Relaxed structures: Fm-3m Ag(111) on Cmc21 Al4CO4(110)

13 cells of Ag(111) on 2 of Al4CO4(110), with [13-4] along [1-10]; the film is strained by +0.7% and −1.5% in the plane and +0.5% along its normal. The learned potential PET-MAD placed the film on the substrate, for up to three pairs of terminations. DFT then relaxed up to 6 Å on each side of the interface, with the rest of the substrate held and the rest of the film rigid, and the same atoms of each slab alone.

The interface (Ag65Al64C16O64), relaxed in r2SCAN+rVV10:
209
Lattice="-10.2521 0 0 -5.126 -9.0732 0 0 0 44.8" pbc="T T F"
O -9.778 -6.268 7.042
O -4.652 -6.268 7.042
Al -10.988 -7.149 7.866
Al -5.862 -7.149 7.866
Al -8.719 -5.441 8.066
Al -3.593 -5.441 8.066
O -10.612 -8.732 8.33
O -5.486 -8.732 8.33
C -12.26 -6.107 8.854
C -7.134 -6.107 8.854
O -9.672 -4.179 8.898
O -4.546 -4.179 8.898
O -7.185 -3.065 8.997
O -2.059 -3.065 8.997
Al -8.778 -2.738 9.444
Al -3.652 -2.738 9.444
Al -11.382 -4.448 9.471
Al -6.256 -4.448 9.471
Al -5.348 -0.024 10.006
Al -0.222 -0.024 10.006
Al -12.91 -7.204 10.295
Al -7.784 -7.204 10.295
O -12.122 -8.768 10.68
O -6.996 -8.768 10.68
O -9.516 -7.676 10.702
O -4.39 -7.676 10.702
C -9.52 -1.584 10.71
C -4.394 -1.584 10.71
O -11.156 -4.259 11.264
O -6.03 -4.259 11.264
Al -8.077 -0.731 11.68
Al -2.951 -0.731 11.68
O -12.916 -6.348 11.87
O -7.79 -6.348 11.87
Al -10.602 -2.643 11.853
Al -5.476 -2.643 11.853
O -6.955 -1.83 12.446
O -1.829 -1.83 12.446
Al -9.272 -7.18 12.453
Al -4.146 -7.18 12.453
Al -11.774 -5.276 12.637
Al -6.648 -5.276 12.637
O -13.774 -8.774 13.063
O -8.648 -8.774 13.063
C -10.342 -6.13 13.614
C -5.216 -6.13 13.614
O -10.336 -3.131 13.619
O -5.21 -3.131 13.619
O -7.719 -4.238 13.689
O -2.593 -4.238 13.689
Al -6.938 -2.641 14.035
Al -1.812 -2.641 14.035
Al -9.399 -4.546 14.25
Al -4.273 -4.546 14.25
Al -8.539 -0.009 14.83
Al -3.413 -0.009 14.83
Al -10.999 -7.178 15.046
Al -5.873 -7.178 15.046
O -10.218 -8.774 15.392
O -5.092 -8.774 15.392
O -12.728 -7.668 15.462
O -7.602 -7.668 15.462
C -7.595 -1.593 15.467
C -2.469 -1.593 15.467
O -9.29 -4.238 16.018
O -4.163 -4.238 16.018
Al -6.161 -0.736 16.434
Al -1.035 -0.736 16.434
O -10.983 -6.365 16.639
O -5.857 -6.365 16.639
Al -8.676 -2.641 16.613
Al -3.55 -2.641 16.613
Al -12.466 -7.178 17.221
Al -7.34 -7.178 17.221
O -10.159 -1.828 17.194
O -5.033 -1.828 17.194
Al -9.855 -5.273 17.399
Al -4.729 -5.273 17.399
O -11.852 -8.774 17.815
O -6.727 -8.774 17.815
C -13.547 -6.13 18.367
C -8.421 -6.13 18.367
O -10.924 -4.238 18.442
O -5.798 -4.238 18.442
O -8.414 -3.131 18.371
O -3.288 -3.131 18.371
Al -10.142 -2.641 18.787
Al -5.016 -2.641 18.787
Al -12.603 -4.546 19.003
Al -7.477 -4.546 19.003
Al -6.617 -0.009 19.583
Al -1.491 -0.009 19.583
Al -14.204 -7.178 19.799
Al -9.078 -7.178 19.799
O -13.423 -8.774 20.144
O -8.297 -8.774 20.144
O -10.806 -7.668 20.215
O -5.68 -7.668 20.215
C -10.8 -1.593 20.219
C -5.674 -1.593 20.219
O -12.48 -4.238 20.769
O -7.357 -4.236 20.771
Al -9.369 -0.738 21.192
Al -4.246 -0.736 21.191
O -9.065 -6.371 21.397
O -3.938 -6.369 21.394
Al -6.735 -2.645 21.385
Al -1.615 -2.642 21.376
Al -10.549 -7.179 21.975
Al -5.423 -7.175 21.969
O -8.217 -1.81 21.956
O -3.092 -1.802 21.956
Al -13.068 -5.26 22.142
Al -7.946 -5.256 22.144
O -15.116 -8.782 22.561
O -9.995 -8.791 22.572
C -11.641 -6.131 23.128
C -6.517 -6.126 23.12
O -3.895 -4.216 23.129
O -11.628 -3.15 23.136
O -9.021 -4.225 23.154
O -6.5 -3.155 23.154
Al -8.229 -2.653 23.531
Al -3.1 -2.652 23.525
Al -10.673 -4.579 23.806
Al -5.529 -4.59 23.809
Al -14.939 -8.96 24.351
Al -9.816 -8.987 24.362
Al -12.389 -7.26 24.418
Al -7.27 -7.257 24.399
O -13.99 -7.586 24.86
O -8.858 -7.615 24.871
C -3.79 -1.558 24.943
C -8.945 -1.539 24.917
O -11.5 -8.699 24.994
O -6.374 -8.682 24.965
O -10.514 -4.276 25.51
O -5.269 -4.349 25.513
Al -7.45 -0.798 25.848
Al -10.114 -2.663 25.914
Al -4.935 -2.726 25.942
Al -2.324 -0.745 25.853
O -6.428 -2.034 26.468
O -1.219 -1.833 26.625
Ag -8.945 -8.476 28.203
Ag -4.242 -7.127 28.207
Ag -9.787 -5.705 28.167
Ag -11.761 -7.798 28.252
Ag -7.025 -6.4 28.274
Ag -12.534 -5.041 28.298
Ag -5.034 -4.391 28.283
Ag -7.817 -3.608 28.267
Ag -3.132 -2.272 28.355
Ag -8.61 -0.778 28.38
Ag -1.117 -0.054 28.415
Ag -5.799 -1.435 28.541
Ag -10.536 -2.966 28.571
Ag -10.158 -7.327 30.609
Ag -8.194 -5.23 30.628
Ag -14.898 -8.718 30.708
Ag -7.414 -8.009 30.697
Ag -12.936 -6.639 30.666
Ag -5.428 -5.95 30.652
Ag -10.954 -4.591 30.723
Ag -3.444 -3.848 30.668
Ag -6.198 -3.18 30.692
Ag -8.926 -2.428 30.72
Ag -1.49 -1.738 30.741
Ag -4.215 -1.022 30.715
Ag -7 -0.323 30.745
Ag -10.531 -8.95 33.047
Ag -13.291 -8.252 33.047
Ag -5.799 -7.554 33.047
Ag -8.559 -6.856 33.047
Ag -11.32 -6.158 33.047
Ag -3.828 -5.46 33.047
Ag -6.588 -4.762 33.047
Ag -9.348 -4.064 33.047
Ag -12.108 -3.366 33.047
Ag -4.616 -2.668 33.047
Ag -7.377 -1.97 33.047
Ag -10.137 -1.272 33.047
Ag -2.645 -0.574 33.047
Ag -8.937 -8.468 35.4
Ag -11.697 -7.77 35.4
Ag -4.206 -7.072 35.4
Ag -6.966 -6.374 35.4
Ag -9.726 -5.676 35.4
Ag -12.486 -4.979 35.4
Ag -4.994 -4.281 35.4
Ag -7.754 -3.583 35.4
Ag -10.514 -2.885 35.4
Ag -3.023 -2.187 35.4
Ag -5.783 -1.489 35.4
Ag -8.543 -0.791 35.4
Ag -1.051 -0.093 35.4
Ag -14.836 -8.685 37.776
Ag -7.344 -7.987 37.776
Ag -10.104 -7.289 37.776
Ag -12.864 -6.591 37.776
Ag -5.373 -5.893 37.776
Ag -8.133 -5.195 37.776
Ag -10.893 -4.497 37.776
Ag -3.401 -3.8 37.776
Ag -6.161 -3.102 37.776
Ag -8.921 -2.404 37.776
Ag -1.43 -1.706 37.776
Ag -4.19 -1.008 37.776
Ag -6.95 -0.31 37.776

The strained slab of Fm-3m Ag(111) alone (Ag65), relaxed in r2SCAN+rVV10:
65
Lattice="-10.2521 0 0 -5.126 -9.0732 0 0 0 23.04" pbc="T T F"
Ag -9.005 -8.507 6.791
Ag -11.766 -7.808 6.792
Ag -4.274 -7.11 6.792
Ag -7.033 -6.412 6.791
Ag -9.793 -5.715 6.792
Ag -12.554 -5.017 6.793
Ag -5.061 -4.319 6.792
Ag -7.821 -3.621 6.792
Ag -10.583 -2.923 6.794
Ag -3.091 -2.225 6.793
Ag -5.852 -1.527 6.793
Ag -8.611 -0.83 6.793
Ag -1.119 -0.133 6.793
Ag -14.904 -8.723 9.164
Ag -7.412 -8.023 9.165
Ag -10.172 -7.327 9.165
Ag -12.933 -6.629 9.165
Ag -5.44 -5.931 9.165
Ag -8.2 -5.232 9.164
Ag -10.96 -4.536 9.165
Ag -3.467 -3.836 9.164
Ag -6.226 -3.139 9.165
Ag -8.988 -2.441 9.164
Ag -1.496 -1.744 9.165
Ag -4.256 -1.045 9.164
Ag -7.017 -0.347 9.165
Ag -10.546 -8.935 11.52
Ag -13.306 -8.238 11.52
Ag -5.814 -7.54 11.52
Ag -8.575 -6.842 11.52
Ag -11.335 -6.144 11.52
Ag -3.843 -5.446 11.52
Ag -6.603 -4.748 11.52
Ag -9.363 -4.05 11.52
Ag -12.123 -3.352 11.52
Ag -4.631 -2.654 11.52
Ag -7.392 -1.956 11.52
Ag -10.152 -1.258 11.52
Ag -2.66 -0.56 11.52
Ag -8.952 -8.454 13.873
Ag -11.713 -7.756 13.873
Ag -4.221 -7.058 13.873
Ag -6.981 -6.36 13.873
Ag -9.741 -5.662 13.873
Ag -12.501 -4.965 13.873
Ag -5.009 -4.266 13.873
Ag -7.769 -3.569 13.873
Ag -10.53 -2.871 13.873
Ag -3.038 -2.173 13.873
Ag -5.798 -1.475 13.873
Ag -8.558 -0.777 13.873
Ag -1.066 -0.079 13.873
Ag -14.851 -8.671 16.249
Ag -7.359 -7.973 16.249
Ag -10.119 -7.275 16.249
Ag -12.88 -6.577 16.249
Ag -5.388 -5.879 16.249
Ag -8.148 -5.181 16.249
Ag -10.908 -4.483 16.249
Ag -3.416 -3.785 16.249
Ag -6.176 -3.087 16.249
Ag -8.937 -2.389 16.249
Ag -1.445 -1.692 16.249
Ag -4.205 -0.994 16.249
Ag -6.965 -0.296 16.249
